Relaxed crystal structures

NaNiAsO4 (R-3), relaxed in PBEsol:
{"group": "R-3", "cell": {"a": 4.931, "c": 26.435}, "sites": [["Na", "6c", 0, 0, 0.2126], ["Ni", "6c", 0, 0, 0.3353], ["As", "6c", 0, 0, 0.0655], ["O", "6c", 0, 0, 0.1285], ["O", "18f", 0.0051, 0.342, 0.3785]]}
